Relaxed point defects in Zn3N40CrIn36 (Pm)

Each is one defect in a periodic cell, named by the atoms that it adds and removes. Nearby atoms may have rearranged, and its site needn't be the most stable one. Unless it was free, the lattice is the bulk crystal's, which may come from another functional.

One interstitial Cu atom (Cr2CuIn72N80Zn6, net moment 0.8 μB), relaxed in r2SCAN with the lattice free:
161
Lattice="-0.038 -7.0465 -5.7299 -0.0497 7.0691 -5.7575 30.399 -0.0138 -5.7762" pbc="T T T"
In 26.336 0.017 -16.259
N 28.369 0.008 -15.552
N 22.296 0.018 -15.511
In 28.52 -3.52 -13.368
In 25.38 -1.762 -13.36
In 28.432 -0.007 -13.396
In 25.377 1.783 -13.367
In 28.434 3.586 -13.397
In 19.236 -1.753 -13.314
N 14.021 0.002 -13.268
In 16.18 0.006 -13.266
In 22.309 0.01 -13.339
In 19.233 1.771 -13.321
N 29.492 -5.302 -12.669
N 26.455 -3.514 -12.679
N 29.492 -1.729 -12.685
N 26.392 0.011 -12.672
N 23.339 1.781 -12.652
N 29.393 1.782 -12.735
N 26.403 3.554 -12.671
N 29.46 5.336 -12.713
N 17.198 -1.754 -12.583
N 23.343 -1.757 -12.644
N 20.27 0.011 -12.621
N 17.195 1.771 -12.59
In 9.96 0.001 -12.549
In 29.466 1.728 -10.585
In 29.451 5.35 -10.57
In 23.355 -5.279 -10.465
In 29.445 -5.337 -10.526
In 26.451 -3.519 -10.508
In 23.352 -1.763 -10.473
In 29.46 -1.709 -10.54
In 26.392 0.009 -10.508
In 23.353 1.778 -10.481
In 20.267 3.533 -10.456
In 26.458 3.536 -10.501
In 23.346 5.291 -10.486
In 17.199 -5.293 -10.411
N 9.939 -3.537 -10.369
In 20.273 -3.524 -10.442
N 6.892 -1.751 -10.359
N 13.029 -1.771 -10.406
In 17.196 -1.76 -10.418
N 9.974 -0.006 -10.377
In 20.281 0.005 -10.449
N 6.89 1.734 -10.364
N 13.028 1.765 -10.413
In 17.192 1.765 -10.425
N 9.94 3.525 -10.384
In 17.19 5.298 -10.432
N 3.612 0.007 -10.347
N 1.129 -1.49 -10.045
N 1.078 1.551 -9.868
N 25.414 -5.268 -9.783
N 22.327 -3.521 -9.759
N 28.536 -3.512 -9.814
N 25.41 -1.77 -9.79
N 22.34 0.009 -9.768
N 28.44 0.02 -9.814
N 25.41 1.788 -9.796
N 22.321 3.534 -9.773
N 28.561 3.528 -9.822
N 19.251 5.3 -9.752
N 25.403 5.283 -9.802
N 19.26 -5.291 -9.731
In 7.896 -3.538 -9.652
In 14.05 -3.529 -9.723
N 16.21 -3.526 -9.72
In 10.988 -1.777 -9.677
N 19.257 -1.757 -9.738
In 4.851 -1.742 -9.697
In 14.036 -0.002 -9.731
N 16.199 0.002 -9.728
In 4.854 1.73 -9.685
In 10.988 1.767 -9.683
N 19.253 1.766 -9.745
In 7.9 3.521 -9.667
In 14.043 3.529 -9.738
N 16.204 3.532 -9.735
In 7.944 -0.007 -9.649
Cr 1.941 -0.001 -9.548
N 2.091 -0.104 -7.744
Zn 0.773 2.035 -7.668
In 22.344 -3.529 -7.588
In 19.28 -1.764 -7.57
In 25.411 -1.76 -7.617
In 22.349 0.005 -7.595
In 28.495 0.014 -7.647
In 19.275 1.761 -7.577
In 25.425 1.777 -7.625
In 22.338 3.528 -7.602
N 1.877 3.631 -7.57
N 11.024 -5.3 -7.501
N 7.933 -3.551 -7.481
N 1.879 -3.546 -7.486
N 14.074 -3.537 -7.518
In 16.233 -3.534 -7.514
N 4.911 -1.751 -7.523
N 11.017 -1.781 -7.509
N 7.96 -0.008 -7.482
N 14.062 -0.008 -7.524
In 16.222 -0.005 -7.522
N 4.878 1.72 -7.509
N 11.015 1.763 -7.516
N 7.921 3.523 -7.495
N 14.068 3.521 -7.532
In 16.227 3.524 -7.528
N 11.013 5.277 -7.522
N 4.851 -5.389 -7.397
N 4.831 5.356 -7.396
Zn 0.999 -1.792 -7.344
Zn 0.987 5.356 -7.297
Zn 1.013 -5.282 -7.24
Zn 4.073 -0.031 -7.195
N 20.308 -3.529 -6.87
N 23.377 -1.762 -6.899
N 20.312 0.001 -6.877
N 26.444 0.007 -6.938
N 23.387 1.772 -6.907
N 20.302 3.528 -6.883
In 6.908 -5.331 -6.78
In 13.081 -5.3 -6.821
In 3.919 -3.529 -6.821
In 9.986 -3.543 -6.802
In 6.922 -1.768 -6.785
In 13.076 -1.776 -6.828
N 17.241 -1.765 -6.84
In 10.008 -0.008 -6.807
In 6.903 1.745 -6.791
In 13.073 1.76 -6.835
N 17.237 1.76 -6.847
In 3.867 3.501 -6.81
In 9.975 3.521 -6.815
In 6.896 5.304 -6.799
In 13.071 5.282 -6.842
Cu 1.81 0.629 -6.066
N 4.03 -3.516 -4.663
N 13.074 -1.781 -4.663
In 20.325 -0.007 -4.705
N 13.072 1.754 -4.669
N 6.923 -1.76 -4.605
N 10.02 -0.015 -4.637
N 6.899 1.72 -4.612
N 3.972 3.478 -4.648
N 1.229 1.443 -4.407
N 3.641 -0.055 -4.304
N 1.186 -1.482 -4.235
In 2.061 -3.483 -3.964
In 14.082 -0.012 -3.987
N 16.244 -0.009 -3.985
In 11.035 -1.785 -3.932
In 7.989 -0.013 -3.916
In 11.033 1.756 -3.939
In 1.999 3.52 -3.911
In 4.934 -1.768 -3.794
In 4.896 1.717 -3.82
Cr 2.013 -0.043 -3.701
N 2.009 0.033 -1.945
N 8.007 -0.025 -1.753
Zn 3.915 -0.016 -1.012
